Relaxed crystal structures

LiGaF4 (Cmmm), relaxed in r2SCAN:
{"group": "Cmmm", "cell": {"a": 6.278, "b": 6.669, "c": 2.981}, "sites": [["Li", "2a", 0, 0, 0], ["Ga", "2c", 0.5, 0, 0.5], ["F", "4h", 0.2085, 0, 0.5], ["F", "4i", 0, 0.3125, 0]]}

LiCrF4 (Cmmm), relaxed in r2SCAN:
{"group": "Cmmm", "cell": {"a": 6.346, "b": 6.692, "c": 2.983}, "sites": [["Li", "2a", 0, 0, 0], ["Cr", "2c", 0.5, 0, 0.5], ["F", "4h", 0.2049, 0, 0.5], ["F", "4i", 0, 0.3141, 0]]}

LiMoF4 (Cmmm), relaxed in HSE06:
{"group": "Cmmm", "cell": {"a": 7.538, "b": 6.655, "c": 5.77}, "sites": [["Li", "2a", 0, 0, 0], ["Li", "2d", 0, 0, 0.5], ["Mo", "4l", 0, 0.5, 0.2755], ["F", "4g", 0.3221, 0, 0], ["F", "4h", 0.2888, 0, 0.5], ["F", "8n", 0, 0.1981, 0.2534]]}

LiMoF4 (P-1), relaxed in r2SCAN:
{"group": "P-1", "cell": {"a": 4.683, "b": 5.727, "c": 4.985, "alpha": 84.16, "beta": 92.6, "gamma": 92.01}, "sites": [["Li", "2i", 0.5067, 0.6138, 0.2389], ["Mo", "2i", -0.0038, 0.1296, 0.283], ["F", "2i", 0.277, 0.8646, 0.4041], ["F", "2i", 0.7749, 0.8752, 0.0653], ["F", "2i", 0.2505, 0.3788, 0.4265], ["F", "2i", 0.7299, 0.3679, 0.1006]]}

RbMoF4 (C2), relaxed in r2SCAN:
{"group": "C2", "cell": {"a": 7.333, "b": 12.625, "c": 5.601, "beta": 87.43}, "sites": [["Rb", "2a", 0, 0.322, 0], ["Rb", "2b", 0, 0.6449, 0.5], ["Mo", "4c", -0.0876, 0.0466, -0.1802], ["F", "2a", 0, -0.0925, 0], ["F", "4c", 0.1824, 0.1076, -0.1528], ["F", "2b", 0, -0.02, 0.5], ["F", "4c", -0.1616, 0.183, -0.3187], ["F", "4c", -0.3341, -0.0119, -0.2169]]}

KMoF4 (Immm), relaxed in r2SCAN:
{"group": "Immm", "cell": {"a": 15.326, "b": 6.223, "c": 4.11}, "sites": [["K", "4f", 0.1734, 0.5, 0], ["Mo", "4f", 0.0808, 0, 0.5], ["F", "4h", 0, 0.2675, 0.5], ["F", "4e", 0.0915, 0, 0], ["F", "8n", 0.1726, 0.2274, 0.5]]}

LiMoF4 (C2/m), relaxed in r2SCAN:
{"group": "C2/m", "cell": {"a": 10.24, "b": 4.067, "c": 7.951, "beta": 116.63}, "sites": [["Li", "4i", 0.3709, 0.5, 0.3335], ["Mo", "4i", 0.0964, 0, 0.1656], ["F", "4i", 0.1205, 0.5, 0.1905], ["F", "4i", 0.1286, 0, -0.0749], ["F", "4i", 0.3134, 0, 0.2918], ["F", "4i", 0.0807, 0, 0.4072]]}

KWF4 (Immm), relaxed in r2SCAN:
{"group": "Immm", "cell": {"a": 15.098, "b": 6.293, "c": 4.096}, "sites": [["K", "4f", 0.1704, 0.5, 0], ["W", "4f", 0.0803, 0, 0.5], ["F", "4h", 0, 0.2724, 0.5], ["F", "4e", 0.0987, 0, 0], ["F", "8n", 0.1723, 0.229, 0.5]]}

CsMoF4 (Immm), relaxed in r2SCAN:
{"group": "Immm", "cell": {"a": 15.424, "b": 7.007, "c": 4.141}, "sites": [["Cs", "4f", 0.152, 0.5, 0], ["Mo", "4f", 0.0809, 0, 0.5], ["F", "4h", 0, 0.2412, 0.5], ["F", "4e", 0.0898, 0, 0], ["F", "8n", 0.1711, 0.2009, 0.5]]}

NaMoF4 (P-1), relaxed in r2SCAN:
{"group": "P-1", "cell": {"a": 5.06, "b": 6.1, "c": 5.146, "alpha": 84.38, "beta": 91.72, "gamma": 91.23}, "sites": [["Na", "2i", 0.5098, 0.6278, 0.2361], ["Mo", "2i", -0.0039, 0.1179, 0.2846], ["F", "2i", 0.2611, 0.8719, 0.4118], ["F", "2i", 0.7918, 0.8888, 0.0581], ["F", "2i", 0.2324, 0.353, 0.4074], ["F", "2i", 0.7529, 0.3453, 0.1182]]}

CsMoF4 (C2), relaxed in r2SCAN:
{"group": "C2", "cell": {"a": 14.766, "b": 6.135, "c": 5.549, "beta": 92.97}, "sites": [["Cs", "4c", 0.1565, 0.54, 0.2218], ["Mo", "4c", -0.0466, -0.0212, 0.313], ["F", "2a", 0, -0.1575, 0], ["F", "4c", 0.0904, 0.0926, 0.357], ["F", "2b", 0, -0.3088, 0.5], ["F", "4c", -0.0888, 0.254, 0.1683], ["F", "4c", -0.1651, -0.1704, 0.2689]]}

CsMoF4 (P1), relaxed in r2SCAN:
{"group": "P1", "cell": {"a": 7.926, "b": 6.243, "c": 5.562, "alpha": 89.58, "beta": 94.18, "gamma": 66.77}, "sites": [["Cs", "1a", 0.222, 0.339, 0.206], ["Cs", "1a", -0.3931, 0.6794, -0.2226], ["Mo", "1a", -0.1296, 0.004, 0.2736], ["Mo", "1a", 0.0547, -0.1286, -0.3433], ["F", "1a", -0.1508, 0.2963, 0.1149], ["F", "1a", 0.1632, -0.0958, 0.3323], ["F", "1a", -0.0593, -0.1835, -0.0365], ["F", "1a", -0.1957, 0.1755, 0.5957], ["F", "1a", -0.0946, -0.3078, 0.4735], ["F", "1a", 0.2689, -0.4297, 0.7111], ["F", "1a", -0.3883, 0.0465, 0.2113], ["F", "1a", 0.196, 0.0431, 0.8002]]}

TlMoF4 (C2), relaxed in r2SCAN:
{"group": "C2", "cell": {"a": 14.318, "b": 5.466, "c": 5.617, "beta": 102.61}, "sites": [["Tl", "4c", 0.1692, 0.56, 0.2486], ["Mo", "4c", -0.0478, 0.0005, 0.2893], ["F", "2a", 0, -0.1518, 0], ["F", "4c", 0.0964, 0.1283, 0.4076], ["F", "2b", 0, -0.315, 0.5], ["F", "4c", -0.0894, 0.3053, 0.1107], ["F", "4c", -0.1744, -0.157, 0.1752]]}

TlMoF4 (Immm), relaxed in r2SCAN:
{"group": "Immm", "cell": {"a": 14.895, "b": 6.569, "c": 4.116}, "sites": [["Tl", "4f", 0.1589, 0.5, 0], ["Mo", "4f", 0.0833, 0, 0.5], ["F", "4h", 0, 0.2538, 0.5], ["F", "4e", 0.0932, 0, 0], ["F", "8n", 0.1787, 0.2135, 0.5]]}
